Relaxed structures from a DFT study of these cases:
- dichlorobis(cyclopentadienyl)hafnium adsorbed on a full inhibitor layer of (dimethylamino)trimethylsilane (bound by SiMe3(NMe2) + H* → SiC3H9* + C2H7N; 2.8 per nm²) on amorphous SiO2 with 4.1 OH per nm²
- the reaction O-[C3H9Si]* + HfCp2Cl2 → O-Hf(C5H5)2Cl* + [C3H9Si]Cl (HfCp2Cl2 = dichlorobis(cyclopentadienyl)hafnium) at a full inhibitor layer of (dimethylamino)trimethylsilane (bound by SiMe3(NMe2) + H* → SiC3H9* + C2H7N; 2.8 per nm²) on amorphous SiO2 with 4.1 OH per nm²
- the reaction O-H* + HfCp2Cl2 → O-Hf(C5H5)2Cl* + HCl (HfCp2Cl2 = dichlorobis(cyclopentadienyl)hafnium) at a full inhibitor layer of (dimethylamino)trimethylsilane (bound by SiMe3(NMe2) + H* → SiC3H9* + C2H7N; 2.8 per nm²) on amorphous SiO2 with 4.1 OH per nm²
- the reaction O-H* + HfCp2Cl2 → O-Hf(C5H5)Cl2* + CpH (HfCp2Cl2 = dichlorobis(cyclopentadienyl)hafnium) at a full inhibitor layer of (dimethylamino)trimethylsilane (bound by SiMe3(NMe2) + H* → SiC3H9* + C2H7N; 2.8 per nm²) on amorphous SiO2 with 4.1 OH per nm²
- dichlorobis(cyclopentadienyl)hafnium adsorbed on a full inhibitor layer of (dimethylamino)trimethylsilane (bound by SiMe3(NMe2) + H* → SiC3H9* + C2H7N; 2.8 per nm²), less one molecule per cell, on amorphous SiO2 with 4.1 OH per nm²
- the reaction O-H* + HfCp2Cl2 → O-Hf(C5H5)2Cl* + HCl (HfCp2Cl2 = dichlorobis(cyclopentadienyl)hafnium) at a full inhibitor layer of (dimethylamino)trimethylsilane (bound by SiMe3(NMe2) + H* → SiC3H9* + C2H7N; 2.8 per nm²), less one molecule per cell, on amorphous SiO2 with 4.1 OH per nm²
- the reaction O-H* + HfCp2Cl2 → O-Hf(C5H5)Cl2* + CpH (HfCp2Cl2 = dichlorobis(cyclopentadienyl)hafnium) at a full inhibitor layer of (dimethylamino)trimethylsilane (bound by SiMe3(NMe2) + H* → SiC3H9* + C2H7N; 2.8 per nm²), less one molecule per cell, on amorphous SiO2 with 4.1 OH per nm²
- the reaction O-[C3H9Si]* + HfCp2Cl2 → O-Hf(C5H5)2Cl* + [C3H9Si]Cl (HfCp2Cl2 = dichlorobis(cyclopentadienyl)hafnium) at a full inhibitor layer of (dimethylamino)trimethylsilane (bound by SiMe3(NMe2) + H* → SiC3H9* + C2H7N; 2.8 per nm²), less one molecule per cell, on amorphous SiO2 with 4.1 OH per nm²

They can include metastable forms and reference structures, such as a clean host or a free molecule. Learned potentials proposed many of the starting structures, and made any amorphous part.

A slab (C9H36O60Si32), relaxed in r2SCAN+rVV10 with the first 34 atoms held:
137
Lattice="12.0481 0 0 -0.1842 12.0409 0 0 0 27.5" pbc="T T F"
H 6.495 8.504 6
H 1.397 2.37 6.221
H 5.891 4.253 6.189
H 11.44 11.547 6.235
O 0.269 11.591 6.618
O 0.771 2.226 6.933
O 8.161 3.645 7.092
H 10.633 4.226 7.212
Si 6.606 3.958 7.436
Si 6.571 8.685 7.449
Si 0.771 0.764 7.654
O 7.192 10.182 7.743
H 2.94 4.14 7.884
Si 9.444 3.98 8.027
O 5.941 2.668 8.148
O 7.549 7.546 8.092
O 5.076 8.57 8.086
O 2.237 0.405 8.21
O 6.488 5.182 8.481
O 9.145 0.083 8.704
O 11.695 0.874 8.784
O 9.067 5.368 8.81
O 3.884 10.753 8.875
O 9.703 2.679 8.951
Si 7.654 6.183 8.968
Si 7.948 10.878 9
Si 3.326 0.06 9.347
Si 10.2 1.178 9.301
Si 4.285 9.267 9.312
O 8.806 9.659 9.647
O 2.968 8.441 9.835
O 6.863 11.426 10.101
O 5.329 9.28 10.562
O 2.308 11.819 10.685
Si 3.013 4.302 9.327
O 3.04 5.898 9.452
O 4.472 1.161 9.661
Si 5.356 2.515 9.656
O 4.373 3.74 9.991
O 1.796 3.616 10.149
O 7.289 6.453 10.516
Si 2.86 7.019 10.569
O 6.542 2.639 10.758
O 10.337 1.099 10.907
Si 9.212 9.479 11.212
O 1.414 6.775 11.26
O 10.693 10.013 11.502
O 11.738 3.275 11.556
O 4.138 7.038 11.584
O 9.041 3.186 11.745
Si 1.306 3.326 11.669
O 9.007 7.962 11.704
Si 7.114 11.476 11.719
Si 10.451 2.374 11.916
Si 7.671 7.079 11.943
Si 4.971 8.406 11.919
Si 7.601 2.464 11.965
Si 1.994 0.294 12.13
O 7.898 0.88 12.072
O 8.204 10.369 12.091
O 1.97 1.929 12.201
O 0.31 11.832 12.373
O 6.41 7.963 12.531
O 1.717 4.582 12.642
Si 1.185 6.129 12.737
Si 11.379 10.639 12.828
O 5.916 11.215 12.782
O 3.991 9.257 12.877
O 7.986 5.951 13.046
O 11.727 6.134 13.334
O 2.741 11.623 13.256
O 10.69 1.877 13.424
O 7.07 2.877 13.44
O 0.183 9.395 13.418
O 1.946 7.223 13.685
O 10.298 11.316 13.847
Si 3.353 10.287 13.955
Si 1.134 8.482 14.364
Si 5.928 11.325 14.427
Si 10.209 0.762 14.493
Si 8.352 6.158 14.621
H 4.24 3.514 14.672
O 9.713 7.036 14.718
O 6.084 0.853 14.804
O 8.664 1.151 14.827
Si 7.258 1.953 14.776
H 5.199 4.996 14.775
H 6.632 7.547 14.823
H 1.877 1.804 14.927
Si 11.244 6.54 14.86
O 2.27 9.505 14.882
O 4.52 10.74 14.956
O 7.122 10.535 15.147
H 0.81 3.197 15.19
C 4.607 4.284 15.355
O 8.725 4.788 15.386
O 7.116 6.908 15.357
O 0.134 7.76 15.415
C 1.372 2.404 15.689
H 8.047 4.161 15.713
H 3.736 4.817 15.744
O 11.023 0.861 15.857
H 10.57 4.778 15.927
O 11.39 5.294 15.877
O 7.027 2.917 16.058
H 2.146 2.886 16.289
H 9.275 8.609 16.346
H 9.968 10.228 16.37
H 1.336 11.283 16.546
Si 5.61 3.555 16.741
Si 0.265 1.368 16.763
C 9.227 9.577 16.839
Si 7.533 10.318 16.766
H 4.405 1.389 16.939
H 6.18 8.254 17.113
H 8.555 0.557 17.35
C 0.96 11.889 17.374
H 6.799 0.464 17.532
H 6.729 5.644 17.466
H 5.246 9.712 17.483
C 4.678 2.202 17.615
C 6.232 9.247 17.56
C 7.547 11.954 17.662
H 11.127 3.261 17.838
H 9.519 9.443 17.884
H 2 0.115 18
H 3.756 2.614 18.034
C 6.193 4.829 17.956
H 0.294 11.259 17.97
C 11.624 2.352 18.184
H 5.253 1.787 18.445
H 5.341 5.268 18.481
H 6.458 9.12 18.622
H 10.898 1.761 18.749
H 6.85 4.381 18.704
H 7.662 11.759 18.733
H 0.368 2.655 18.873

A slab (C19Cl2H46HfO60Si32), relaxed in r2SCAN+rVV10 with the first 34 atoms held:
160
Lattice="12.0481 0 0 -0.1842 12.0409 0 0 0 30" pbc="T T F"
H 6.495 8.504 6
H 1.397 2.37 6.221
H 5.891 4.253 6.189
H 11.44 11.547 6.235
O 0.269 11.591 6.618
O 0.771 2.226 6.933
O 8.161 3.645 7.092
H 10.633 4.226 7.212
Si 6.606 3.958 7.436
Si 6.571 8.685 7.449
Si 0.771 0.764 7.654
O 7.192 10.182 7.744
H 2.94 4.14 7.884
Si 9.444 3.98 8.027
O 5.941 2.668 8.148
O 7.549 7.546 8.092
O 5.076 8.57 8.086
O 2.237 0.405 8.21
O 6.488 5.182 8.481
O 9.145 0.083 8.704
O 11.695 0.874 8.784
O 9.067 5.368 8.81
O 3.884 10.753 8.875
O 9.703 2.679 8.951
Si 7.654 6.183 8.968
Si 7.948 10.878 9.001
Si 3.326 0.06 9.346
Si 10.2 1.178 9.301
Si 4.285 9.267 9.312
O 8.806 9.659 9.647
O 2.968 8.441 9.835
O 6.863 11.426 10.101
O 5.329 9.28 10.562
O 2.308 11.819 10.685
Si 3.033 4.282 9.325
O 3.074 5.881 9.438
O 4.481 1.155 9.663
Si 5.387 2.501 9.689
O 4.391 3.726 10.003
O 1.804 3.589 10.132
O 7.224 6.466 10.484
Si 2.86 7.009 10.54
O 10.319 1.085 10.906
O 6.513 2.597 10.884
O 1.397 6.735 11.186
Si 9.192 9.449 11.208
O 11.71 3.243 11.529
O 10.67 9.981 11.496
Si 1.275 3.291 11.637
O 4.125 7.048 11.566
O 8.992 7.92 11.667
Si 7.108 11.45 11.731
O 9.023 3.136 11.865
Si 7.64 7.062 11.903
Si 4.965 8.406 11.911
Si 10.444 2.327 11.953
Si 1.975 0.273 12.125
O 7.94 0.823 12.106
Si 7.588 2.395 12.108
O 8.166 10.309 12.094
O 1.947 1.911 12.205
O 0.287 11.813 12.318
O 6.402 7.956 12.517
O 1.681 4.553 12.606
Si 1.15 6.102 12.662
H 4.173 4.523 12.82
Si 11.391 10.605 12.799
O 5.915 11.242 12.817
O 7.926 5.876 12.945
O 4.011 9.258 12.888
O 11.694 6.104 13.246
O 0.237 9.371 13.337
O 2.697 11.587 13.259
O 10.777 1.806 13.436
O 7.125 2.704 13.643
O 1.929 7.188 13.6
C 4.629 4.912 13.73
H 4.613 5.999 13.683
H 5.668 4.582 13.751
O 10.352 11.246 13.874
Si 3.345 10.271 13.967
Si 1.133 8.437 14.301
H 2.842 2.251 14.546
Si 8.276 6.157 14.508
O 9.652 7.017 14.543
Si 5.977 11.201 14.469
Si 10.368 0.698 14.551
H 6.661 7.67 14.604
Si 11.169 6.521 14.753
O 2.286 9.417 14.863
O 8.86 1.088 14.974
Si 7.429 1.856 15.044
O 7.039 10.128 15.037
O 4.494 10.771 14.964
O 6.349 0.646 15.066
H 4.477 1.919 15.115
O 7.063 6.999 15.17
C 3.577 2.495 15.321
Si 3.799 4.325 15.267
O 8.596 4.814 15.327
H 1.383 4.863 15.303
O 0.085 7.722 15.317
H 7.941 4.167 15.687
H 2.234 0.194 15.767
O 11.323 0.76 15.821
H 10.397 4.771 15.777
O 11.226 5.281 15.787
C 2.264 5.149 15.875
H 2.357 6.232 15.887
H 9.773 9.198 16.132
H 3.161 2.163 16.271
O 7.25 2.817 16.33
Si 7.419 9.739 16.637
H 1.549 10.813 16.683
C 1.655 11.897 16.724
Cl 5.133 5.007 16.761
H 8.989 7.746 16.758
C 9.025 8.825 16.837
H 2.08 4.825 16.902
H 5.619 8.01 16.909
H 0.802 3.03 16.968
H 8.684 11.771 17.121
Si 0.219 0.652 17.176
H 7.419 6.234 17.227
H 7.172 0.023 17.43
C 5.942 8.915 17.423
H 2.593 0.075 17.487
H 5.175 0.848 17.523
H 5.099 9.61 17.455
C 7.772 11.319 17.509
C 0.481 2.387 17.789
H 9.377 9.071 17.844
H 9.724 5.024 17.927
H 11.189 10.569 18.028
H 3.831 3.096 18.097
H 11.607 2.807 18.195
C 7.638 5.758 18.166
C 5.297 1.449 18.412
Hf 7.051 3.319 18.392
C 11.322 11.569 18.448
C 8.842 5.135 18.538
H 6.192 8.644 18.453
H 1.245 2.418 18.571
H 7.955 11.116 18.567
Cl 9.052 1.987 18.715
C 4.592 2.641 18.705
H 10.368 11.915 18.839
C 6.734 5.659 19.253
H 5.731 6.054 19.274
H -0.027 11.477 19.285
C 6.178 1.206 19.486
H 6.87 0.39 19.569
C 5.05 3.141 19.937
C 8.695 4.678 19.874
C 7.409 5.015 20.316
C 6.049 2.259 20.417
H 4.696 4.035 20.423
H 9.435 4.133 20.435
H 6.601 2.349 21.339
H 6.998 4.796 21.289

A slab (C16ClH37HfO60Si31), relaxed in r2SCAN+rVV10 with the first 34 atoms held:
146
Lattice="12.0481 0 0 -0.1842 12.0409 0 0 0 30" pbc="T T F"
H 6.495 8.504 6
H 1.397 2.37 6.221
H 5.891 4.253 6.189
H 11.44 11.547 6.235
O 0.269 11.591 6.618
O 0.771 2.226 6.933
O 8.161 3.645 7.092
H 10.633 4.226 7.212
Si 6.606 3.958 7.436
Si 6.571 8.685 7.449
Si 0.771 0.764 7.654
O 7.192 10.182 7.744
H 2.94 4.14 7.884
Si 9.444 3.98 8.027
O 5.941 2.668 8.148
O 7.549 7.546 8.092
O 5.076 8.57 8.086
O 2.237 0.405 8.21
O 6.488 5.182 8.481
O 9.145 0.083 8.704
O 11.695 0.874 8.784
O 9.067 5.368 8.81
O 3.884 10.753 8.875
O 9.703 2.679 8.951
Si 7.654 6.183 8.968
Si 7.948 10.878 9.001
Si 3.326 0.06 9.346
Si 10.2 1.178 9.301
Si 4.285 9.267 9.312
O 8.806 9.659 9.647
O 2.968 8.441 9.835
O 6.863 11.426 10.101
O 5.329 9.28 10.562
O 2.308 11.819 10.685
Si 3.016 4.297 9.327
O 3.045 5.894 9.445
O 4.471 1.16 9.662
Si 5.356 2.514 9.652
O 4.377 3.739 9.994
O 1.803 3.601 10.148
O 7.293 6.444 10.519
Si 2.86 7.015 10.561
O 6.557 2.638 10.733
O 10.336 1.095 10.909
O 1.407 6.765 11.238
Si 9.207 9.489 11.22
O 11.745 3.256 11.553
O 4.139 7.032 11.577
O 10.674 10.034 11.553
O 9.051 3.187 11.743
Si 1.311 3.314 11.668
O 9.008 7.966 11.7
Si 7.107 11.483 11.718
Si 10.454 2.365 11.924
Si 7.606 2.468 11.946
Si 7.673 7.082 11.939
Si 4.97 8.401 11.914
Si 1.992 0.286 12.133
O 7.9 0.885 12.063
O 8.187 10.368 12.098
O 1.98 1.923 12.216
O 0.303 11.84 12.385
O 6.413 7.968 12.521
O 1.711 4.579 12.631
Si 1.176 6.123 12.717
O 5.901 11.231 12.771
O 3.998 9.248 12.878
Si 11.366 10.667 12.876
O 7.98 5.972 13.066
O 2.738 11.599 13.247
O 11.719 6.132 13.318
O 10.684 1.889 13.441
O 7.038 2.91 13.394
O 0.169 9.422 13.472
O 1.938 7.226 13.648
O 10.312 11.36 13.921
H 4.387 2.729 14.004
Si 3.357 10.273 13.958
H 5.683 5.075 14.078
Si 1.139 8.469 14.361
Si 5.909 11.362 14.416
Si 10.159 0.814 14.534
C 4.151 3.566 14.642
Si 8.331 6.257 14.635
C 4.833 4.807 14.687
O 9.728 7.073 14.711
H 6.774 7.838 14.722
O 6.047 0.889 14.764
O 8.604 1.208 14.795
Si 7.197 2.017 14.761
Si 11.243 6.532 14.846
O 2.301 9.457 14.883
O 4.519 10.742 14.951
O 7.109 10.581 15.145
O 7.131 7.141 15.286
O 0.159 7.725 15.418
H 1.856 0.543 15.526
O 8.597 4.923 15.493
C 3.099 3.615 15.577
H 7.908 4.243 15.698
C 4.212 5.612 15.663
H 2.413 2.813 15.791
O 10.871 0.993 15.947
H 10.526 4.782 15.933
O 11.355 5.276 15.852
H 4.506 6.615 15.933
O 6.916 3.01 15.995
H 0.879 11.095 16.04
C 3.139 4.868 16.227
C 1.42 0.026 16.385
H 9.856 10.045 16.394
H 9.032 8.494 16.485
H 0.49 3.358 16.797
Si 7.439 10.365 16.781
Hf 5.234 3.721 16.921
C 9.068 9.493 16.912
H 2.456 5.206 16.993
H 5.834 8.477 16.967
Si -0.013 0.937 17.122
H 2.041 11.888 17.098
H 8.551 0.575 17.327
H 6.815 6.366 17.439
C 6.038 9.387 17.532
H 6.791 0.537 17.551
C 0.371 2.68 17.642
H 5.124 9.984 17.56
Cl 4.308 1.632 17.667
C 7.529 12.004 17.661
H 9.351 9.404 17.964
C 6.419 5.576 18.058
H 1.291 2.701 18.234
H 8.106 4.133 18.182
H 11.614 3.081 18.264
H 11.028 10.99 18.367
C 7.104 4.408 18.47
H 4.358 6.291 18.515
C 11.383 0.002 18.593
C 5.118 5.534 18.625
H 6.285 9.096 18.557
H 7.66 11.808 18.731
H 10.447 0.428 18.96
C 6.224 3.628 19.24
C 4.991 4.326 19.339
H 0.065 0.054 19.405
H 6.43 2.651 19.65
H 4.108 3.976 19.852
